Relaxed surfaces of NiMgGeO4 (Pnma)

Miller indices refer to the conventional cell with roughly a = 10.3 Å, b = 6.0 Å, c = 4.9 Å. A slab's termination, or an adsorbate's site, needn't be the most stable one. Unless it was free, the lattice is the bulk crystal's, which may come from another functional.

A (100) slab (4 Ge, 4 Mg, 4 Ni and 16 O atoms, net moment 8 μB), relaxed in r2SCAN+U:
28
Lattice="4.9013 0 0 0 5.9889 0 0 0 24.1266" pbc="T T F"
Mg 4.727 4.492 7.584
O 3.782 0.087 7.763
O 3.782 2.908 7.763
Ge 4.542 1.497 8.458
O 1.364 1.497 8.582
O 1.177 4.492 8.919
Ni 2.444 0.035 9.476
Ni 2.444 2.959 9.476
O 3.763 1.497 10.084
O 3.516 4.492 10.425
Ge 0.346 4.492 10.531
O 1.182 3.114 11.224
O 1.182 5.87 11.224
Mg 0.056 1.497 11.782
Mg 2.507 4.492 12.345
O 3.633 0.119 12.903
O 3.633 2.875 12.903
Ge 2.796 1.497 13.595
O 1.065 1.497 13.702
O 1.312 4.492 14.042
Ni 4.894 3.03 14.651
Ni 4.894 5.954 14.651
O 3.628 1.497 15.208
O 3.815 4.492 15.545
Ge 2.092 4.492 15.669
O 1.331 3.081 16.364
O 1.331 5.902 16.364
Mg 2.276 1.497 16.543

A (201) slab (12 Ge, 12 Mg, 12 Ni and 48 O atoms, net moment 24 μB), relaxed in r2SCAN+U with the first 34 atoms held:
84
Lattice="5.9889 0 0 0 14.224 0 0 0 25.7012" pbc="T T F"
Mg 1.497 3.404 10.872
O 4.492 1.41 10.989
Ni 0 0 11.075
Ni 2.994 0 11.075
O 1.497 12.814 11.161
Mg 4.492 10.82 11.278
O 1.497 5.438 11.438
O 4.492 5.883 11.447
O 4.492 12.846 11.604
Ge 4.492 7.589 11.972
Ge 1.497 11.615 12.419
O 0.121 10.515 12.52
O 2.873 10.515 12.52
O 0.121 3.302 12.625
O 2.873 3.302 12.625
Mg 1.497 8.768 12.709
Ni 0 5.423 12.851
Ni 2.994 5.423 12.851
Mg 4.492 2.078 12.992
O 3.115 7.544 13.076
O 5.868 7.544 13.076
O 3.115 0.331 13.182
O 5.868 0.331 13.182
Ge 4.492 13.455 13.282
Ge 1.497 3.257 13.729
O 1.497 12.225 14.097
O 1.497 4.964 14.254
O 4.492 5.408 14.263
Mg 1.497 0.026 14.423
O 4.492 12.256 14.54
Ni 0 10.846 14.626
Ni 2.994 10.846 14.626
O 1.497 9.436 14.712
Mg 4.492 7.442 14.83
O 4.49 12.231 7.188
O 4.492 4.501 7.387
O 1.497 2.088 7.592
Ni 3.082 3.306 7.606
Ni 5.901 3.306 7.607
O 4.49 9.192 7.975
Mg 4.491 13.988 7.971
O 4.492 1.829 8.097
Ge 4.491 10.929 8.285
Ge 1.497 0.855 8.844
O 0.19 13.892 8.946
O 2.804 13.892 8.946
Mg 4.491 5.543 9.222
O 0.054 6.764 9.167
O 2.938 6.763 9.166
Mg 1.496 12.128 9.274
Ni 3.069 8.784 9.355
Ni 5.911 8.785 9.357
O 3.087 10.918 9.44
O 5.895 10.917 9.438
O 3.082 3.638 9.618
O 5.9 3.638 9.62
Ge 4.491 2.605 9.748
Ge 1.496 6.647 10.14
O 1.496 1.367 10.554
O 1.497 8.398 10.656
O 4.488 8.855 10.78
O 1.571 2.007 14.921
O 4.573 2.506 15.076
O 4.541 9.539 15.174
Ge 4.556 4.266 15.612
O 0.119 7.01 15.913
Ge 1.332 8.229 16.05
O 0.291 0.042 16.215
Mg 1.535 5.447 16.169
O 2.776 7.286 16.193
Ni 3.006 2.14 16.335
O 3.064 14.188 16.256
Ni 0.193 2.143 16.372
Mg 4.72 13.148 16.358
O 3.066 4.165 16.517
O 0.037 4.137 16.553
O 5.748 11.497 16.719
Ge 4.85 9.962 16.887
O 0.461 9.215 17.426
Ge 1.671 14.189 17.403
O 3.279 10.316 17.478
O 1.641 1.691 17.748
Mg 1.49 11.04 17.778
O 1.698 12.834 18.424

A (121) slab (20 Ge, 20 Mg, 20 Ni and 80 O atoms, net moment 40 μB), relaxed in r2SCAN+U with the first 48 atoms held:
140
Lattice="11.4129 0 0 -4.2097 10.6881 0 0 0 26.8727" pbc="T T F"
O 1.516 7.324 11.306
O 3.177 5.067 11.441
O 1.497 10.304 11.369
Ge 3.282 10.277 11.351
Mg 1.067 5.146 11.494
Mg 6.737 5.209 11.538
O -0.96 5.411 11.674
O 1.313 0.408 11.905
O -1.135 8.663 11.92
O 0.97 3.183 12.12
O 8.338 3.839 12.272
O 7.995 6.614 12.488
O 6.233 9.047 12.472
O 10.268 1.611 12.718
Mg 2.571 1.813 12.855
Mg 8.241 1.876 12.898
O 6.131 1.955 12.951
Ge 1.816 7.433 13.042
O 3.602 7.406 13.024
O 3.582 10.387 13.086
O 5.687 4.907 13.287
Ni 0 0 13.436
Ni 5.706 0 13.436
Ni -2.105 5.344 13.436
Ni 3.602 5.344 13.436
Ge 7.247 7.913 13.367
Ge -0.044 2.775 13.506
O 1.516 5.781 13.586
O 3.621 0.302 13.786
O 3.602 3.282 13.849
Ge 5.387 3.255 13.831
O 1.072 8.733 13.922
Mg -1.038 8.812 13.975
Mg 4.632 8.876 14.018
O -3.064 9.077 14.154
O 0.97 1.641 14.4
O -0.792 4.074 14.385
O -1.135 6.849 14.601
O 6.233 7.505 14.752
O 8.338 2.025 14.953
O 5.89 10.28 14.968
O 8.163 5.277 15.199
Mg 0.466 5.479 15.335
Mg 6.136 5.543 15.378
O 4.027 5.621 15.431
Ge 3.921 0.411 15.522
O 5.706 0.384 15.504
O 5.687 3.365 15.566
O 1.185 6.359 7.228
O 10.465 1.762 7.543
O -3.095 10.137 7.511
O -1.322 4.94 7.79
O 7.87 0.017 7.971
O 6.25 5.352 7.967
Mg 8.179 4.743 8.131
O 7.587 2.933 8.214
Ge 0.11 0.6 8.303
Mg 2.46 5.321 8.286
Ge -0.113 6.098 8.312
Ge 6.229 0.14 8.405
O 5.712 8.32 8.406
Ni -0.166 3.359 8.482
Ni 5.809 3.432 8.509
Ni 3.723 8.721 8.51
Ni -2.111 8.91 8.512
O 5.15 1.427 8.749
O 1.623 9.196 8.718
Mg 8.86 1.606 8.847
O 3.575 3.696 8.829
Ge 5.509 6.645 8.836
O 3.696 6.69 8.873
O 1.168 1.848 9.142
Mg 3.103 1.507 9.224
O -0.86 7.468 9.212
O 0.813 4.955 9.437
O -1.096 10.234 9.705
O 10.563 0.174 9.764
O 10.061 2.921 10.034
O 8.313 5.373 10.042
O -3.216 8.62 10.216
Mg 0.452 8.779 10.351
Mg 6.163 8.94 10.373
O 4.05 8.982 10.496
O 5.704 3.72 10.556
Ge 3.936 3.789 10.561
O 5.693 6.686 10.617
O 7.732 1.212 10.717
Ni 0.002 1.673 10.911
Ge 9.36 4.241 10.903
Ni -2.094 7.003 10.9
Ni 5.713 1.694 10.966
Ni 3.663 7.03 10.955
O 3.645 2.127 11.114
Ge -2.159 9.785 11.058
Ge 9.363 0.903 15.815
O 3.558 8.562 15.759
Ni 3.54 3.658 15.918
Ni 1.49 8.994 15.907
Ni 9.297 3.685 15.973
Ge -2.157 6.447 15.97
Ni 7.201 9.015 15.962
O -0.529 9.477 16.156
O 1.51 4.002 16.256
Ge 3.267 6.899 16.311
O 1.499 6.968 16.317
O 3.154 1.706 16.377
Mg 1.04 1.748 16.499
Mg 6.751 1.909 16.522
O 10.419 2.069 16.657
O -1.11 5.315 16.831
O -2.858 7.767 16.838
O -3.36 10.515 17.109
O 8.299 0.454 17.168
O 6.39 5.733 17.435
Mg 4.1 9.181 17.649
O 8.063 3.22 17.661
O 6.035 8.84 17.731
Ge 1.694 4.043 18.037
O 3.508 3.998 18
O 3.628 6.992 18.044
Mg -1.657 9.083 18.025
O 2.054 9.261 18.124
O 5.58 1.492 18.154
Ni 9.314 1.778 18.361
Ni 3.48 1.967 18.362
Ni 1.394 7.256 18.364
Ni 7.369 7.329 18.39
O 1.491 2.368 18.467
Ge 0.974 10.549 18.468
Ge 7.316 4.591 18.56
Mg 4.744 5.367 18.587
Ge 7.093 10.089 18.57
Mg -0.976 5.945 18.742
O -0.384 7.755 18.659
O 0.953 5.336 18.906
O -0.667 10.671 18.901
O 8.526 5.749 19.083
O -3.262 8.926 19.33
O 10.298 0.551 19.361
O 6.018 4.329 19.645

A (010) slab (8 Ge, 8 Mg, 8 Ni and 32 O atoms, net moment 16 μB), relaxed in r2SCAN+U:
56
Lattice="4.9013 0 0 0 10.3068 0 0 0 26.2979" pbc="T T F"
O 1.296 9.019 7.323
O 0.646 2.581 7.534
Ni 0.355 0.604 7.565
O 0.883 5.666 8.404
Ge 0.187 4.038 8.478
O 3.363 4.073 8.567
O 4.005 9.499 8.61
Mg 0.177 7.53 8.699
Ge 2.268 9.388 8.719
Mg 2.382 2.453 9.034
O 1.562 0.678 9.073
Ni 2.361 5.211 9.904
O 1.068 3.581 10.012
O 1.403 8.555 10.036
O 3.757 6.908 10.134
Ni 0.073 10.261 10.308
O 3.663 1.701 10.421
O 3.723 4.54 11.517
O 1.394 6.145 11.529
Ge 4.554 6.108 11.493
Mg 0.032 2.872 11.603
Mg 2.408 7.971 11.73
O 3.592 9.644 11.711
O 1.057 0.945 11.783
Ge 2.796 0.935 11.764
O 3.765 6.837 12.917
Ni 2.447 5.153 13.007
O 3.608 1.65 13.144
O 1.157 3.503 13.154
Ni 4.898 0.001 13.291
O 1.314 8.624 13.381
Ge 0.346 4.219 14.533
O 3.508 4.208 14.515
O 1.141 5.816 14.586
Mg 4.858 7.489 14.568
Mg 2.483 2.281 14.695
O 1.273 0.613 14.781
O 3.845 9.315 14.769
Ge 2.103 9.352 14.805
O 1.212 3.453 15.876
Ni 2.524 5.199 15.99
O 1.307 8.552 16.164
O 3.519 1.572 16.286
O 3.853 6.906 16.262
Ni 4.811 10.25 16.394
O 4.013 4.476 17.225
Mg 4.832 2.7 17.263
Ge 4.718 6.073 17.579
Mg 2.628 7.931 17.599
O 0.912 1.081 17.731
O 1.554 5.962 17.688
Ge 2.637 1.116 17.82
O 3.334 9.794 17.894
Ni 2.806 4.549 18.733
O 3.097 2.572 18.764
O 3.746 6.441 18.975
